Relaxed structures from a DFT study of randomly placed Al atoms on Sc sites in Al3Sc (Pm-3m); 5.8 per 100 lattice sites, or 23% of the Sc sites

They can include metastable forms, forms that only their symmetry keeps from distorting, and reference structures, such as a clean host or a free molecule. Many lattices were held, and may come from another functional. Learned potentials proposed many of the starting structures, and made any amorphous part.

A periodic cell (168 Al and 40 Sc atoms), relaxed in PBEsol with the lattice free:
208
Lattice="0.0041 8.1453 -12.2126 -0.0017 12.2159 8.1404 16.3103 0.001 -0.0049" pbc="T T T"
Sc 12.237 8.167 -12.19
Al 6.104 8.148 -10.219
Al 2.066 8.151 -10.202
Al 10.182 8.157 -10.194
Al 14.284 8.154 -10.178
Al 4.082 10.144 -10.216
Al 8.151 10.211 -10.237
Al 12.224 10.204 -10.186
Al 0.011 10.202 -10.149
Sc 8.143 8.146 -8.156
Sc 12.215 8.142 -8.163
Al 6.124 10.174 -8.151
Sc 4.121 12.185 -8.168
Al 2.062 6.111 -8.141
Al 6.128 6.105 -8.144
Al 10.176 6.112 -8.136
Al 14.273 6.115 -8.15
Sc 0.018 8.114 -8.128
Sc 4.097 8.141 -8.118
Al 2.025 10.206 -8.148
Al 10.173 10.174 -8.149
Al 14.302 10.207 -8.146
Al 0.019 12.225 -8.121
Sc 8.143 12.219 -8.138
Sc 12.196 12.209 -8.128
Al 14.301 14.222 -8.145
Al 2.076 4.07 -6.071
Al 6.143 4.081 -6.059
Al 10.157 4.075 -6.058
Al 0.016 6.103 -6.091
Al 4.09 6.076 -6.066
Al 8.149 6.09 -6.059
Al 12.224 6.121 -6.098
Al 2.043 8.145 -6.101
Al 6.14 8.138 -6.059
Al 10.154 8.136 -6.076
Al 14.278 8.154 -6.122
Al 8.147 10.142 -6.07
Al 0.005 10.212 -6.126
Al 4.085 10.212 -6.083
Al 12.224 10.168 -6.111
Al 2.045 12.224 -6.119
Al 6.087 12.216 -6.084
Al 10.18 12.203 -6.104
Al 14.296 12.214 -6.132
Al 0.007 14.227 -6.129
Al 4.077 14.25 -6.132
Al 12.239 14.249 -6.114
Al 8.145 14.252 -6.115
Al 2.073 16.278 -6.136
Al 6.074 16.285 -6.129
Al 10.211 16.293 -6.116
Al 14.27 16.294 -6.122
Sc 12.286 4.088 -4.092
Sc 16.289 4.072 -4.06
Al 2.076 6.081 -4.061
Al 6.133 6.097 -4.056
Al 10.144 6.101 -4.068
Al 14.28 6.117 -4.073
Al 8.118 8.105 -4.05
Sc 12.267 8.15 -4.064
Sc 4.036 8.158 -4.098
Sc 16.302 8.157 -4.065
Al 10.158 10.141 -4.066
Al 2.053 10.218 -4.058
Al 6.122 10.16 -4.064
Al 14.275 10.199 -4.072
Al 4.07 12.206 -4.065
Sc 8.17 12.242 -4.07
Sc 12.231 12.213 -4.108
Sc 16.293 12.212 -4.064
Al 2.051 14.218 -4.073
Al 6.091 14.233 -4.081
Al 10.21 14.248 -4.062
Al 14.281 14.236 -4.068
Sc 8.182 16.287 -4.074
Sc 12.252 16.266 -4.068
Sc 16.289 16.296 -4.08
Al 2.067 18.342 -4.082
Al 6.09 18.336 -4.081
Al 10.213 18.329 -4.091
Al 14.265 18.33 -4.087
Al 4.128 4.091 -4.027
Al 8.138 4.096 -4.048
Sc 4.065 16.263 -4.035
Al 12.225 2.01 -2.092
Al 8.153 2.078 -2.064
Al 2.088 4.075 -2.055
Al 10.15 4.071 -2.073
Al 12.228 6.098 -2.055
Al 10.161 8.145 -2.062
Al 8.154 10.153 -2.071
Al 6.095 12.208 -2.069
Al 4.074 14.215 -2.053
Al 6.115 16.286 -2.055
Al 0.007 18.336 -2.051
Al 4.084 18.361 -2.067
Al 0.018 2.032 -2.045
Al 4.089 2.044 -2.023
Al 6.127 4.08 -2.036
Al 14.271 4.073 -2.044
Al 0.01 6.112 -2.032
Al 4.079 6.133 -2.011
Al 8.141 6.099 -2.046
Al 6.095 8.149 -2.023
Al 14.271 8.145 -2.026
Al 2.076 8.156 -1.995
Al 4.073 10.178 -2.016
Al 12.229 10.214 -1.995
Al 16.309 10.212 -2.004
Al 2.027 12.213 -2.008
Al 10.24 12.209 -1.987
Al 14.255 12.219 -1.99
Al 8.16 14.233 -2.035
Al 12.245 14.213 -1.981
Al 16.309 14.228 -2.014
Al 2.036 16.29 -2.046
Al 10.212 16.281 -2.032
Al 14.273 16.286 -2.022
Al 8.155 18.332 -2.046
Al 12.234 18.323 -2.049
Al 8.127 4.072 -0.052
Sc 8.159 16.273 -0.054
Al 2.068 2.012 0.002
Al 6.112 2.038 -0.017
Al 14.273 2.04 -0.01
Al 10.158 2.072 -0.036
Sc 0.007 4.073 -0.02
Sc 4.048 4.086 0.026
Sc 12.243 4.082 -0.026
Al 2.065 6.14 0.017
Al 6.111 6.126 0.006
Al 10.142 6.077 -0.018
Al 14.28 6.096 -0.003
Sc 12.232 8.087 -0.005
Sc 16.29 8.126 -0.012
Al 4.079 8.165 0.026
Sc 8.183 8.193 0.013
Al 6.087 10.147 0.005
Al 2.034 10.2 0.008
Al 10.241 10.222 -0.003
Al 14.259 10.212 0.003
Sc 4.13 12.246 0.022
Sc 8.107 12.214 0.02
Al 12.268 12.224 0.029
Al 16.287 12.21 -0.016
Al 2.012 14.222 0.011
Al 10.237 14.21 0.015
Al 14.277 14.227 -0.001
Al 6.117 14.273 0.006
Sc 0.017 16.322 -0.014
Sc 4.086 16.302 -0.018
Sc 12.221 16.339 0.014
Al 6.142 4.078 1.979
Al 10.148 4.069 1.985
Al 8.144 6.086 1.988
Al 12.223 6.082 2.03
Al 4.077 6.162 2.046
Al 2.067 8.147 2.039
Al 6.083 8.139 2.034
Al 10.206 8.139 2.024
Al 14.268 8.142 2.028
Al 4.071 10.137 2.03
Al 0.009 10.205 2.001
Al 8.154 10.182 2.033
Al 12.238 10.218 2.019
Al 2.022 12.22 1.991
Al 10.238 12.226 2.022
Al 14.275 12.217 2.013
Al 0.019 14.226 2.011
Al 12.233 14.214 2.023
Al 14.275 16.289 2.013
Al 2.018 4.073 2.073
Al 14.299 4.07 2.068
Al 0.006 6.092 2.076
Al 6.107 12.222 2.054
Al 4.085 14.301 2.068
Al 8.154 14.297 2.085
Al 6.086 6.134 4.048
Sc 12.232 8.112 4.049
Al 12.231 12.229 4.017
Al 2.038 6.103 4.063
Al 10.182 6.1 4.054
Al 4.066 8.126 4.056
Sc 8.18 8.156 4.075
Sc 16.282 8.181 4.078
Al 6.073 10.143 4.062
Al 2.072 10.152 4.052
Al 10.236 10.212 4.057
Al 14.24 10.224 4.06
Sc 0.046 12.201 4.08
Sc 4.082 12.233 4.05
Sc 8.129 12.17 4.054
Al 14.26 14.207 4.054
Al 2.08 14.29 4.066
Al 6.136 14.305 4.081
Al 10.175 14.273 4.063
Al 0.002 10.182 6.099
Al 4.076 10.162 6.093
Al 8.153 10.179 6.094
Al 12.237 10.215 6.059
Al 2.081 12.217 6.121
Al 6.087 12.217 6.12
Al 10.226 12.228 6.05
Al 14.237 12.215 6.057
Al 4.088 12.209 8.111
Sc 8.171 12.186 8.11
Sc 16.298 12.215 8.109

A periodic cell (168 Al and 40 Sc atoms), relaxed in PBEsol with the lattice free:
208
Lattice="-12.2221 -8.1557 -4.0741 -8.1454 4.0765 12.2171 -4.0683 12.2205 -8.1389" pbc="T T T"
Al -14.236 4.09 -10.21
Al -12.221 6.079 -10.196
Sc -8.145 8.163 -8.151
Al -6.107 10.183 -8.151
Al -14.244 2.033 -8.145
Sc -16.275 4.045 -8.13
Sc -12.259 4.072 -8.109
Al -10.142 6.057 -8.126
Al -14.28 6.162 -8.15
Sc -12.17 8.137 -8.143
Al -12.229 -2.08 -6.069
Al -14.29 -0.017 -6.081
Al -10.166 -0.007 -6.108
Al -16.295 2.008 -6.072
Al -12.21 2.041 -6.114
Al -8.134 2.059 -6.113
Al -18.315 4.067 -6.102
Al -14.264 4.082 -6.096
Al -10.126 4.081 -6.108
Al -12.212 6.137 -6.073
Al -8.146 6.079 -6.101
Al -16.287 6.158 -6.139
Al -14.26 8.148 -6.107
Al -10.187 8.135 -6.073
Al -6.113 8.152 -6.107
Al -8.146 10.182 -6.102
Al -4.065 10.209 -6.111
Al -6.09 12.24 -6.1
Al -10.219 -2.066 -4.062
Al -14.248 -2.045 -4.061
Sc -8.143 -0.051 -4.073
Al -16.279 -0.022 -4.065
Sc -12.183 0.032 -4.119
Al -18.303 2 -4.067
Al -14.285 1.995 -4.063
Al -10.13 2.066 -4.079
Al -6.123 2.074 -4.085
Sc -12.251 4.038 -4.081
Sc -16.291 4.101 -4.058
Al -8.118 4.088 -4.113
Al -4.101 4.086 -4.082
Al -18.341 6.113 -4.058
Al -14.228 6.138 -4.073
Al -10.161 6.096 -4.085
Al -6.104 6.085 -4.061
Al -2.08 6.075 -4.068
Al -12.215 8.148 -4.061
Sc -8.121 8.188 -4.066
Sc -4.063 8.185 -4.106
Al -14.242 10.169 -4.086
Al -10.206 10.164 -4.07
Al -6.1 10.19 -4.055
Sc -8.127 12.226 -4.065
Al -12.234 -4.076 -4.035
Sc -16.313 8.116 -4.014
Al -16.289 -2.019 -2.057
Al -18.31 -0.004 -2.069
Al -6.104 0.01 -2.058
Al -16.288 1.993 -2.053
Al -8.143 2.072 -2.082
Al -4.079 2.083 -2.075
Al -10.144 4.068 -2.091
Al -6.114 4.083 -2.087
Al -12.209 6.113 -2.076
Al -8.136 6.084 -2.088
Al -14.22 8.142 -2.061
Al -10.197 8.138 -2.068
Al -16.286 10.218 -2.066
Al -12.214 -6.069 -2.019
Al -14.214 -4.064 -2.016
Al -10.22 -4.078 -2.028
Al -8.146 -2.05 -2.019
Al -12.225 -2.038 -2.015
Al -14.24 -0.017 -2.028
Al -10.218 0.001 -2.005
Al -12.216 1.985 -1.997
Al -18.333 4.064 -2.024
Al -14.252 4.051 -2.034
Al -2.058 4.077 -2.033
Al -20.377 6.123 -2.005
Al -16.298 6.103 -2.016
Al -4.079 6.107 -2.04
Al -18.364 8.149 -1.998
Al -6.072 8.141 -2.011
Al -12.214 10.19 -2.046
Al -8.138 10.177 -2.021
Al -10.21 12.216 -2.011
Al -8.148 14.254 -2.023
Al -14.218 -6.072 -0.005
Sc -16.333 -4.082 0.017
Al -12.204 -4.039 -0.004
Al -14.221 -2.041 -0.006
Al -10.21 -2.046 0.004
Al -6.113 -2.044 0.005
Sc -16.331 -0.017 0.019
Al -12.237 -0.046 0.011
Sc -8.111 0.004 -0.02
Sc -4.074 0.006 -0.003
Sc -0.034 -0.012 -0.006
Al -18.32 2.034 -0.003
Al -14.226 1.976 0.005
Al -10.22 1.996 -0.006
Al -6.111 2.058 -0.012
Al -2.016 2.08 0.008
Sc -20.363 4.029 0.013
Sc -16.267 4.072 0.012
Sc -12.23 4.097 -0.009
Sc -8.168 4.079 0.033
Sc -4.088 4.06 0.029
Al -22.368 6.132 -0.011
Al -18.351 6.136 0.018
Al -14.255 6.118 0.012
Al -10.184 6.11 -0.013
Al -6.083 6.133 -0.009
Sc -16.26 8.147 -0.031
Sc -12.22 8.109 -0.014
Sc -8.165 8.138 0
Al -20.354 8.151 0.031
Al -18.343 10.145 0.007
Al -14.214 10.196 0.006
Al -10.217 10.198 0.003
Al -12.227 12.199 -0.013
Sc -8.13 12.211 -0.007
Al -10.201 14.239 0.015
Al -14.216 -4.074 2.006
Al -8.15 -2.064 2.049
Al -16.29 -2.036 2.028
Al -12.206 -2.047 2.016
Al -18.334 -0.006 2.039
Al -14.212 -0.019 2.029
Al -10.219 -0.025 2.011
Al -6.111 -0.004 2.039
Al -20.374 2.025 2.046
Al -16.279 2.016 2.033
Al -12.22 1.984 2.017
Al -8.159 2.022 2.03
Al -4.064 2.052 2.04
Al -22.4 4.073 2.031
Al -18.326 4.083 2.04
Al -10.21 4.07 2.041
Al -6.109 4.084 2.029
Al -20.352 6.141 2.022
Al -8.154 6.129 2.037
Al -12.224 10.182 2.05
Al -8.149 10.185 2.029
Al -18.32 12.203 2.045
Al -14.216 12.212 2.02
Al -10.214 12.222 2.014
Al -12.21 14.238 2.002
Al -14.238 4.059 2.054
Al -16.286 6.141 2.079
Al -12.231 6.132 2.084
Al -18.3 8.141 2.07
Al -14.252 8.148 2.094
Al -10.232 8.151 2.077
Al -16.274 10.129 2.083
Sc -16.29 -4.064 4.049
Al -12.186 -0.019 4.03
Sc -8.127 0.013 4.034
Al -18.337 -2.053 4.092
Al -14.222 -2.018 4.071
Sc -20.336 -0.008 4.066
Sc -16.316 -0.017 4.066
Al -18.336 2.029 4.08
Al -14.219 1.988 4.059
Al -10.203 2 4.061
Al -6.12 2.027 4.08
Sc -16.294 4.028 4.07
Sc -20.363 4.07 4.083
Sc -12.209 4.059 4.083
Sc -8.152 4.079 4.058
Al -18.286 6.146 4.076
Al -14.262 6.131 4.08
Al -10.226 6.15 4.087
Al -6.112 6.115 4.067
Al -16.259 8.137 4.107
Al -12.255 8.158 4.1
Sc -8.126 8.166 4.072
Al -14.25 10.151 4.081
Al -10.233 10.164 4.08
Sc -12.223 12.258 4.106
Al -18.31 -4.082 6.144
Al -16.293 -2.062 6.149
Al -14.224 -0.015 6.073
Al -10.181 -0.01 6.081
Al -16.284 2.015 6.103
Al -12.212 1.987 6.075
Al -8.156 2 6.129
Al -14.25 4.063 6.098
Al -10.199 4.073 6.108
Al -6.127 4.066 6.124
Al -8.165 6.122 6.11
Al -12.23 6.155 6.11
Al -14.258 8.149 6.115
Al -10.243 8.153 6.113
Al -12.223 10.151 6.114
Al -20.377 -2.009 6.152
Al -18.353 -0.011 6.164
Al -14.238 2.028 8.135
Al -10.164 2.004 8.135
Sc -12.221 4.064 8.14
Sc -8.167 4.097 8.134
Al -10.225 6.158 8.141
Al -18.328 -2.04 8.16
Sc -16.262 0.029 8.159
Sc -12.232 -0.029 8.172
Al -12.21 2.037 10.165
Al -10.18 4.089 10.168

A periodic cell (168 Al and 40 Sc atoms), relaxed in PBEsol with the lattice free:
208
Lattice="-4.0729 12.2224 0.0031 0.0025 -0.0034 -16.2773 -16.298 -4.0762 0.0017" pbc="T T T"
Sc -8.111 -0.041 -16.267
Sc -0.026 0.005 -16.275
Al -10.193 2.013 -16.26
Al -6.134 2.071 -16.272
Sc -12.23 4.102 -16.271
Al -10.135 6.084 -16.267
Al -6.148 6.074 -16.266
Sc -4.109 8.144 -16.27
Al -10.164 10.178 -16.271
Al -6.118 10.184 -16.269
Sc -4.074 -0.002 -16.226
Al -8.162 4.074 -16.221
Al -12.233 -2.055 -14.283
Al -14.254 -0.008 -14.268
Al -10.233 -0.004 -14.255
Al -12.232 1.982 -14.273
Al -16.281 2.058 -14.286
Al -18.287 4.081 -14.285
Al -14.3 4.076 -14.293
Al -16.29 6.121 -14.308
Al -18.285 8.147 -14.287
Al -14.301 8.147 -14.29
Al -4.064 10.177 -14.251
Al -16.274 -1.998 -14.222
Al -6.121 -0.003 -14.231
Al -2.029 -0.002 -14.222
Al -8.165 2.073 -14.234
Al -4.067 2.063 -14.236
Al -10.157 4.055 -14.237
Al -6.143 4.08 -14.237
Al -1.986 4.086 -14.218
Al -12.228 6.105 -14.249
Al -8.146 6.092 -14.226
Al -4.061 6.102 -14.237
Al -10.144 8.136 -14.211
Al -6.143 8.137 -14.211
Al -8.144 10.139 -14.194
Al -12.225 10.177 -14.243
Al -12.242 -0.006 -12.269
Al -14.241 -1.997 -12.235
Al -10.238 -2.013 -12.227
Al -16.244 0.022 -12.238
Sc -8.127 -0.04 -12.214
Sc -4.085 0.034 -12.209
Al -18.278 2.007 -12.217
Al -14.257 1.991 -12.239
Al -10.195 2.035 -12.238
Al -6.151 2.077 -12.217
Al -1.989 2.071 -12.207
Sc -16.29 4.102 -12.181
Sc -12.263 4.095 -12.225
Al -8.168 4.084 -12.24
Sc -4.057 4.068 -12.21
Al -18.322 6.108 -12.22
Al -14.268 6.109 -12.217
Al -10.149 6.105 -12.211
Al -6.148 6.1 -12.217
Sc -20.348 8.121 -12.227
Sc -16.288 8.108 -12.168
Sc -12.262 8.141 -12.229
Al -8.149 8.098 -12.216
Sc -4.034 8.145 -12.221
Al -10.15 10.135 -12.203
Al -6.134 10.145 -12.205
Al -16.275 -1.998 -10.213
Al -12.234 -1.992 -10.211
Al -14.248 0.001 -10.216
Al -10.231 0.006 -10.226
Al -6.119 -0.006 -10.189
Al -2.021 0.004 -10.191
Al -16.276 1.992 -10.196
Al -12.228 1.997 -10.229
Al -8.163 2.072 -10.229
Al -4.066 2.054 -10.182
Al -18.328 4.059 -10.168
Al -14.247 4.058 -10.18
Al -10.162 4.064 -10.221
Al -6.147 4.078 -10.209
Al -1.988 4.073 -10.201
Al -16.29 6.104 -10.157
Al -12.221 6.109 -10.179
Al -8.152 6.092 -10.215
Al -4.064 6.106 -10.192
Al -14.251 8.148 -10.168
Al -10.167 8.131 -10.203
Al -6.135 8.135 -10.209
Al -18.342 8.161 -10.186
Al -8.147 10.137 -10.216
Al -12.224 10.175 -10.178
Al -4.074 10.179 -10.178
Sc -4.074 0.004 -8.192
Sc -16.275 4.059 -8.163
Sc -16.306 8.156 -8.17
Al -14.246 -2.023 -8.133
Al -10.206 -2.037 -8.129
Sc -16.287 -0.002 -8.083
Sc -12.221 -0.003 -8.13
Sc -8.159 -0.013 -8.147
Al -18.316 2.036 -8.127
Al -14.253 2.018 -8.117
Al -10.2 2.024 -8.143
Al -6.111 2.031 -8.141
Al -2.031 2.039 -8.146
Sc -8.156 4.047 -8.093
Sc -12.231 4.063 -8.136
Sc -4.068 4.086 -8.142
Al -18.317 6.106 -8.12
Al -14.27 6.109 -8.115
Al -10.179 6.102 -8.146
Al -6.124 6.104 -8.146
Sc -20.35 8.146 -8.132
Sc -8.146 8.144 -8.116
Sc -4.073 8.143 -8.139
Sc -12.23 8.155 -8.122
Al -10.176 10.181 -8.142
Al -6.117 10.184 -8.146
Al -16.293 -2.051 -6.086
Al -8.156 -2.037 -6.081
Al -10.224 -0.02 -6.054
Al -6.084 -0.003 -6.084
Al -2.062 0.002 -6.093
Al -8.156 2.005 -6.089
Al -4.073 2.007 -6.082
Al -18.296 4.084 -6.057
Al -10.206 4.053 -6.093
Al -6.098 4.062 -6.095
Al -2.041 4.081 -6.091
Al -12.234 6.104 -6.088
Al -8.153 6.104 -6.105
Al -4.064 6.118 -6.098
Al -18.295 8.141 -6.051
Al -14.294 8.15 -6.05
Al -10.186 8.15 -6.101
Al -6.111 8.15 -6.103
Al -8.151 10.221 -6.086
Al -4.065 10.189 -6.087
Al -12.223 -2.053 -6.04
Al -14.218 -0.012 -6.037
Al -12.23 1.985 -6.035
Al -16.285 2.085 -6.031
Al -14.286 4.078 -6.037
Al -16.29 6.121 -6.041
Sc -16.294 -4.073 -4.057
Sc -16.32 -0.031 -4.056
Sc -8.149 0 -4.055
Al -4.077 0 -4.069
Al -6.086 2.013 -4.054
Al -2.075 2.009 -4.072
Al -18.302 2.092 -4.057
Sc -8.161 4.062 -4.094
Sc -4.068 4.102 -4.062
Al -14.296 6.128 -4.051
Al -10.173 6.097 -4.058
Al -6.118 6.095 -4.056
Sc -8.142 8.122 -4.073
Sc -4.112 8.144 -4.06
Al -10.157 10.215 -4.067
Al -6.141 10.216 -4.068
Al -14.218 -2.057 -4.049
Al -10.223 -2.052 -4.047
Al -12.238 -0.045 -4.014
Al -14.257 2.033 -4.033
Al -10.222 1.982 -4.03
Al -16.269 4.12 -4.025
Sc -12.197 4.097 -4.045
Al -18.293 6.111 -4.05
Al -16.293 8.143 -4.009
Sc -12.19 8.134 -4.046
Al -2.071 0.001 -2.057
Al -4.087 2.015 -2.051
Al -8.149 10.22 -2.06
Al -16.307 -2.056 -2.04
Al -12.225 -2.063 -2.018
Al -8.143 -2.033 -2.037
Al -14.223 -0.003 -2.023
Al -10.219 -0.007 -1.998
Al -6.081 0.011 -2.05
Al -12.231 1.974 -2.01
Al -16.285 2.105 -2.038
Al -8.15 2.061 -1.98
Al -18.305 4.091 -2.033
Al -14.289 4.077 -2.031
Al -10.152 4.056 -1.98
Al -6.145 4.064 -1.994
Al -2.046 4.082 -2.046
Al -16.292 6.135 -2.026
Al -12.216 6.107 -2.023
Al -8.148 6.065 -1.992
Al -4.08 6.125 -2.025
Al -18.3 8.139 -2.02
Al -6.124 8.142 -2.031
Al -14.288 8.159 -2.022
Al -10.167 8.151 -2.03
Al -4.075 10.192 -2.033
Sc -16.337 -0.033 -0.055
Al -10.226 -2.052 -0.004
Al -14.22 -2.041 0
Al -12.242 -0.034 0.002
Al -14.276 2.03 -0.017
Al -2.049 2.038 0.001
Al -18.295 2.095 -0.009
Al -16.282 4.114 -0.031
Sc -4.036 4.093 0.002
Al -18.301 6.124 -0.009
Al -14.298 6.137 -0.008
Al -16.287 8.15 -0.036
Sc -12.181 8.156 -0.002
Sc -8.146 8.178 -0.022
